Relaxed structures from a DFT study of Si at the coincidence interface of Ru(0001) with Si-terminated 3C-SiC(111)

They can include metastable forms and reference structures, such as a clean host or a free molecule. Learned potentials proposed many of the starting structures, and made any amorphous part.

A slab (C36Ru83Si37, net moment 8.7 μB), relaxed in r2SCAN with the first 30 atoms held:
156
Lattice="8.1126 4.6838 0 -8.1126 4.6838 0 0 0 35.72" pbc="T T F"
Si 0.049 0.054 14.022
Si -2.673 1.611 14.022
Si 2.736 1.611 14.022
Si -5.365 3.158 14.022
Si 0.044 3.159 14.022
Si 5.453 3.158 14.022
Si -2.655 4.737 14.022
Si 2.754 4.737 14.022
Si 0.032 6.295 14.022
C 0.943 1.608 14.496
C -1.761 6.291 14.496
C 3.647 6.291 14.496
C -1.761 3.169 14.671
C 3.648 3.169 14.671
C -4.466 4.73 14.707
C 0.943 4.73 14.707
C 6.351 4.73 14.707
C 0.943 7.853 14.671
Ru -1.768 1.61 16.535
Ru -5.817 3.943 16.535
Ru -0.408 3.943 16.535
Ru 5 3.943 16.535
Ru -3.108 3.953 16.535
Ru 2.301 3.953 16.535
Ru -4.472 6.295 16.535
Ru 0.937 6.294 16.535
Ru -0.404 8.637 16.535
Ru 0.943 1.608 16.589
Ru -1.761 6.291 16.589
Ru 3.647 6.291 16.589
Si 0.041 0.045 6.496
Si -2.661 1.607 6.496
Si 2.747 1.608 6.496
Si -5.367 3.17 6.496
Si 0.041 3.17 6.496
Si 5.45 3.17 6.496
Si -2.663 4.729 6.496
Si 2.745 4.729 6.496
Si 0.043 6.291 6.496
C 0.943 1.608 7.087
C -1.761 3.169 7.093
C 3.647 3.169 7.093
C -4.465 4.73 7.093
C 0.943 4.73 7.093
C 6.352 4.73 7.093
C -1.761 6.292 7.087
C 3.647 6.291 7.087
C 0.943 7.853 7.093
Si 0.943 1.608 8.992
Si -1.761 3.169 8.998
Si 3.647 3.169 8.998
Si -4.465 4.73 8.999
Si 0.943 4.73 8.999
Si 6.352 4.73 8.999
Si -1.761 6.292 8.992
Si 3.647 6.291 8.992
Si 0.943 7.853 8.998
C -0.856 1.608 9.606
C -3.565 3.165 9.606
C 1.843 3.165 9.606
C -6.271 4.733 9.606
C -0.862 4.733 9.606
C 4.546 4.733 9.606
C -3.56 6.292 9.606
C 1.849 6.292 9.606
C -0.861 7.849 9.606
Si -0.856 1.608 11.506
Si -3.565 3.166 11.506
Si 1.843 3.166 11.505
Si -6.27 4.733 11.506
Si -0.862 4.733 11.506
Si 4.547 4.733 11.506
Si -3.56 6.292 11.506
Si 1.848 6.292 11.506
Si -0.861 7.85 11.506
C 0.032 0.034 12.114
C -2.647 1.605 12.114
C 2.761 1.606 12.114
C -5.373 3.184 12.114
C 0.036 3.183 12.114
C 5.444 3.183 12.114
C -2.672 4.718 12.114
C 2.736 4.718 12.114
C 0.057 6.289 12.114
Ru -3.104 2.396 18.618
Ru -0.418 2.392 18.614
Ru 2.304 2.396 18.614
Ru -7.167 4.72 18.614
Ru -4.465 4.731 18.62
Ru -1.758 4.719 18.619
Ru 0.943 4.73 18.621
Ru 3.65 4.719 18.619
Ru 6.352 4.731 18.62
Ru -3.123 7.077 18.619
Ru -0.399 7.08 18.618
Ru 2.285 7.077 18.618
Ru -1.759 1.606 20.743
Ru -0.408 3.95 20.744
Ru 2.294 3.95 20.743
Ru -5.817 3.951 20.744
Ru -3.113 3.95 20.746
Ru 5 3.95 20.747
Ru -4.465 6.29 20.743
Ru 0.945 6.291 20.746
Ru -0.41 8.636 20.743
Ru 0.944 1.608 20.774
Ru -1.761 6.292 20.757
Ru 3.647 6.292 20.757
Ru -3.112 2.389 22.888
Ru -0.412 2.391 22.888
Ru 2.299 2.39 22.887
Ru -7.169 4.727 22.888
Ru -4.464 4.73 22.906
Ru -1.762 4.729 22.888
Ru 0.943 4.731 22.906
Ru 3.648 4.73 22.887
Ru 6.35 4.73 22.905
Ru -3.113 7.074 22.887
Ru -0.407 7.072 22.888
Ru 2.294 7.073 22.888
Ru -1.767 1.605 25.019
Ru 0.944 1.608 25.029
Ru -5.812 3.947 25.019
Ru -3.112 3.949 25.038
Ru 5 3.95 25.038
Ru -0.409 3.956 25.019
Ru 2.296 3.956 25.019
Ru -4.46 6.29 25.018
Ru -1.761 6.292 25.026
Ru 0.943 6.293 25.038
Ru 3.648 6.292 25.026
Ru -0.414 8.63 25.019
Ru -0.406 2.389 27.123
Ru 2.296 2.389 27.122
Ru -7.168 4.733 27.123
Ru -3.11 2.386 27.172
Ru -4.465 4.733 27.167
Ru -1.755 4.731 27.172
Ru 0.945 4.729 27.167
Ru 3.646 4.732 27.173
Ru 6.356 4.733 27.167
Ru -3.112 7.07 27.173
Ru -0.409 7.076 27.172
Ru 2.299 7.077 27.172
Ru -1.766 1.617 29.221
Si 0.944 1.608 29.192
Ru -5.823 3.944 29.22
Ru -0.417 3.949 29.221
Ru -3.115 3.952 29.217
Ru 2.306 3.95 29.221
Ru 5.004 3.953 29.217
Ru -4.458 6.301 29.221
Ru -1.76 6.292 29.213
Ru 0.945 6.288 29.217
Ru 3.648 6.293 29.213
Ru -0.404 8.623 29.221

A slab (C36Ru84Si37, net moment 5.5 μB), relaxed in r2SCAN with the first 30 atoms held:
157
Lattice="8.1126 4.6838 0 -8.1126 4.6838 0 0 0 35.72" pbc="T T F"
Si 0.049 0.054 14.022
Si -2.673 1.611 14.022
Si 2.736 1.611 14.022
Si -5.365 3.158 14.022
Si 0.044 3.159 14.022
Si 5.453 3.158 14.022
Si -2.655 4.737 14.022
Si 2.754 4.737 14.022
Si 0.032 6.295 14.022
C 0.943 1.608 14.496
C -1.761 6.291 14.496
C 3.647 6.291 14.496
C -1.761 3.169 14.671
C 3.648 3.169 14.671
C -4.466 4.73 14.707
C 0.943 4.73 14.707
C 6.351 4.73 14.707
C 0.943 7.853 14.671
Ru -1.768 1.61 16.535
Ru -5.817 3.943 16.535
Ru -0.408 3.943 16.535
Ru 5 3.943 16.535
Ru -3.108 3.953 16.535
Ru 2.301 3.953 16.535
Ru -4.472 6.295 16.535
Ru 0.937 6.294 16.535
Ru -0.404 8.637 16.535
Ru 0.943 1.608 16.589
Ru -1.761 6.291 16.589
Ru 3.647 6.291 16.589
Si 3.647 3.169 4.909
Si 0.043 0.041 6.463
Si -2.658 1.615 6.465
Si 2.765 1.64 6.532
Si -5.373 3.17 6.463
Si 0.033 3.17 6.464
Si 5.412 3.17 6.532
Si -2.659 4.723 6.465
Si 2.764 4.698 6.532
Si 0.045 6.297 6.463
C 0.949 1.613 7.053
C -1.762 3.169 7.08
C -4.465 4.739 7.059
C 0.949 4.726 7.059
C 6.343 4.727 7.059
C -1.769 6.295 7.053
C 3.648 6.284 7.053
C 0.943 7.853 7.078
C 3.647 3.169 7.251
Si 0.944 1.609 8.98
Si -1.762 3.169 8.985
Si -4.466 4.732 8.988
Si 0.944 4.73 8.987
Si 6.35 4.729 8.988
Si -1.763 6.293 8.98
Si 3.647 6.29 8.98
Si 0.943 7.853 8.986
Si 3.647 3.169 9.094
C -0.856 1.607 9.585
C -3.567 3.166 9.585
C 1.831 3.165 9.617
C -6.27 4.734 9.589
C -0.862 4.735 9.585
C 4.551 4.743 9.617
C -3.555 6.283 9.617
C 1.848 6.292 9.589
C -0.862 7.849 9.589
Si -0.856 1.607 11.5
Si -3.567 3.166 11.5
Si 1.834 3.166 11.518
Si -6.27 4.733 11.501
Si -0.861 4.734 11.5
Si 4.551 4.741 11.518
Si -3.556 6.285 11.518
Si 1.848 6.292 11.501
Si -0.861 7.85 11.501
C 0.032 0.035 12.103
C -2.645 1.61 12.108
C 2.76 1.605 12.108
C -5.373 3.183 12.103
C 0.03 3.183 12.108
C 5.445 3.183 12.108
C -2.67 4.714 12.108
C 2.736 4.719 12.108
C 0.056 6.29 12.103
Ru -3.106 2.394 18.617
Ru -0.422 2.392 18.617
Ru 2.303 2.395 18.617
Ru -7.169 4.717 18.618
Ru -4.467 4.73 18.618
Ru -1.761 4.717 18.618
Ru 0.941 4.729 18.618
Ru 3.647 4.717 18.618
Ru 6.349 4.729 18.618
Ru -3.126 7.075 18.617
Ru -0.401 7.078 18.617
Ru 2.282 7.076 18.617
Ru -1.765 1.605 20.745
Ru -5.823 3.946 20.746
Ru -3.118 3.946 20.744
Ru -0.415 3.946 20.746
Ru 2.29 3.946 20.744
Ru 4.994 3.946 20.746
Ru -4.469 6.289 20.745
Ru 0.939 6.289 20.745
Ru -0.414 8.63 20.744
Ru 0.938 1.605 20.757
Ru -1.766 6.288 20.757
Ru 3.642 6.288 20.757
Ru -3.118 2.385 22.889
Ru -0.42 2.385 22.889
Ru 2.29 2.385 22.889
Ru -7.178 4.722 22.889
Ru -4.473 4.725 22.894
Ru -1.769 4.722 22.889
Ru 0.935 4.725 22.894
Ru 3.639 4.722 22.889
Ru 6.343 4.725 22.894
Ru -3.124 7.069 22.889
Ru -0.414 7.069 22.889
Ru 2.284 7.069 22.889
Ru -1.77 1.603 25.026
Ru 0.934 1.602 25.025
Ru -5.827 3.943 25.027
Ru -3.121 3.944 25.026
Ru -0.418 3.943 25.027
Ru 2.287 3.944 25.026
Ru 4.99 3.943 25.027
Ru -4.474 6.287 25.026
Ru -1.77 6.285 25.025
Ru 0.934 6.287 25.026
Ru 3.638 6.286 25.025
Ru -0.417 8.627 25.026
Ru -3.122 2.382 27.162
Ru -0.417 2.383 27.162
Ru 2.287 2.383 27.162
Ru -7.178 4.725 27.162
Ru -4.473 4.725 27.164
Ru -1.77 4.725 27.162
Ru 0.935 4.725 27.164
Ru 3.639 4.725 27.162
Ru 6.344 4.725 27.164
Ru -3.121 7.067 27.162
Ru -0.417 7.066 27.162
Ru 2.287 7.067 27.162
Ru -1.769 1.603 29.207
Ru 0.935 1.602 29.21
Ru -5.826 3.944 29.208
Ru -3.121 3.943 29.207
Ru -0.418 3.944 29.208
Ru 2.288 3.943 29.207
Ru 4.99 3.944 29.208
Ru -4.473 6.287 29.207
Ru -1.77 6.286 29.21
Ru 0.935 6.287 29.208
Ru 3.639 6.286 29.21
Ru -0.417 8.627 29.207

A slab (C36Ru84Si37, net moment 4.7 μB), relaxed in r2SCAN with the first 30 atoms held:
157
Lattice="8.1126 4.6838 0 -8.1126 4.6838 0 0 0 35.72" pbc="T T F"
Si 0.049 0.054 14.022
Si -2.673 1.611 14.022
Si 2.736 1.611 14.022
Si -5.365 3.158 14.022
Si 0.044 3.159 14.022
Si 5.453 3.158 14.022
Si -2.655 4.737 14.022
Si 2.754 4.737 14.022
Si 0.032 6.295 14.022
C 0.943 1.608 14.496
C -1.761 6.291 14.496
C 3.647 6.291 14.496
C -1.761 3.169 14.671
C 3.648 3.169 14.671
C -4.466 4.73 14.707
C 0.943 4.73 14.707
C 6.351 4.73 14.707
C 0.943 7.853 14.671
Ru -1.768 1.61 16.535
Ru -5.817 3.943 16.535
Ru -0.408 3.943 16.535
Ru 5 3.943 16.535
Ru -3.108 3.953 16.535
Ru 2.301 3.953 16.535
Ru -4.472 6.295 16.535
Ru 0.937 6.294 16.535
Ru -0.404 8.637 16.535
Ru 0.943 1.608 16.589
Ru -1.761 6.291 16.589
Ru 3.647 6.291 16.589
Si -0.859 4.728 4.722
Si 0.034 0.045 6.456
Si 2.751 1.614 6.456
Si -5.363 3.163 6.456
Si -0.005 3.25 6.462
Si -2.569 4.729 6.462
Si -0.004 6.21 6.462
Si -2.652 1.623 6.557
Si 5.459 3.155 6.557
Si 2.728 4.729 6.557
C 0.926 1.637 7.006
C -4.431 4.73 7.011
C 0.926 7.823 7.01
C 3.645 3.165 7.09
C 6.356 4.73 7.091
C 3.646 6.294 7.084
C -1.77 3.154 7.172
C 0.961 4.73 7.173
C -1.77 6.307 7.167
Si 0.937 1.619 8.948
Si -1.764 3.164 9.035
Si 3.645 3.164 9.004
Si -4.452 4.73 8.955
Si 0.949 4.73 9.036
Si 6.357 4.73 9.005
Si -1.764 6.296 9.029
Si 3.645 6.296 8.997
Si 0.937 7.841 8.954
C -6.27 4.733 9.547
C -0.848 1.604 9.611
C -3.572 3.169 9.611
C 1.843 3.156 9.611
C -0.862 4.733 9.633
C 4.546 4.733 9.603
C -3.567 6.287 9.611
C 1.848 6.3 9.611
C -0.853 7.853 9.611
Si -0.85 1.605 11.508
Si -3.571 3.169 11.507
Si 1.842 3.159 11.508
Si -6.27 4.733 11.479
Si -0.862 4.733 11.52
Si 4.547 4.733 11.505
Si -3.566 6.288 11.508
Si 1.848 6.298 11.508
Si -0.855 7.852 11.507
C 0.038 0.034 12.112
C -2.646 1.606 12.111
C 2.758 1.6 12.112
C -5.375 3.188 12.112
C 0.037 3.182 12.119
C 5.445 3.182 12.111
C -2.675 4.717 12.119
C 2.735 4.718 12.111
C 0.059 6.291 12.119
Ru -3.103 2.396 18.617
Ru -0.419 2.393 18.618
Ru 2.305 2.396 18.617
Ru -7.166 4.719 18.618
Ru -4.464 4.732 18.62
Ru -1.758 4.719 18.618
Ru 0.944 4.731 18.62
Ru 3.651 4.719 18.618
Ru 6.352 4.731 18.62
Ru -3.123 7.077 18.617
Ru -0.399 7.08 18.617
Ru 2.285 7.077 18.617
Ru -1.759 1.609 20.745
Ru -5.817 3.95 20.746
Ru -3.112 3.95 20.745
Ru -0.408 3.95 20.746
Ru 2.297 3.95 20.745
Ru 5 3.95 20.746
Ru -4.463 6.293 20.745
Ru 0.945 6.293 20.745
Ru -0.407 8.634 20.745
Ru 0.944 1.609 20.759
Ru -1.76 6.292 20.759
Ru 3.648 6.292 20.759
Ru -3.108 2.391 22.89
Ru -0.41 2.391 22.89
Ru 2.3 2.391 22.89
Ru -7.168 4.728 22.89
Ru -4.464 4.731 22.895
Ru -1.76 4.728 22.89
Ru 0.945 4.731 22.895
Ru 3.649 4.728 22.89
Ru 6.353 4.731 22.895
Ru -3.114 7.075 22.89
Ru -0.404 7.075 22.89
Ru 2.294 7.075 22.89
Ru -1.758 1.611 25.027
Ru 0.946 1.609 25.026
Ru -5.815 3.951 25.027
Ru -3.109 3.951 25.027
Ru -0.406 3.951 25.027
Ru 2.299 3.951 25.027
Ru 5.002 3.951 25.027
Ru -4.462 6.295 25.027
Ru -1.758 6.293 25.026
Ru 0.946 6.295 25.027
Ru 3.65 6.293 25.026
Ru -0.405 8.635 25.027
Ru -3.108 2.391 27.163
Ru -0.403 2.392 27.163
Ru 2.3 2.391 27.163
Ru -7.164 4.734 27.163
Ru -4.459 4.734 27.165
Ru -1.756 4.734 27.163
Ru 0.949 4.734 27.165
Ru 3.653 4.734 27.163
Ru 6.357 4.734 27.165
Ru -3.107 7.076 27.163
Ru -0.404 7.075 27.163
Ru 2.301 7.076 27.163
Ru -1.755 1.612 29.208
Ru 0.949 1.611 29.211
Ru -5.812 3.953 29.208
Ru -3.107 3.952 29.208
Ru -0.404 3.953 29.208
Ru 2.302 3.952 29.208
Ru 5.005 3.953 29.208
Ru -4.459 6.296 29.208
Ru -1.755 6.295 29.211
Ru 0.949 6.296 29.208
Ru 3.653 6.295 29.211
Ru -0.402 8.636 29.208
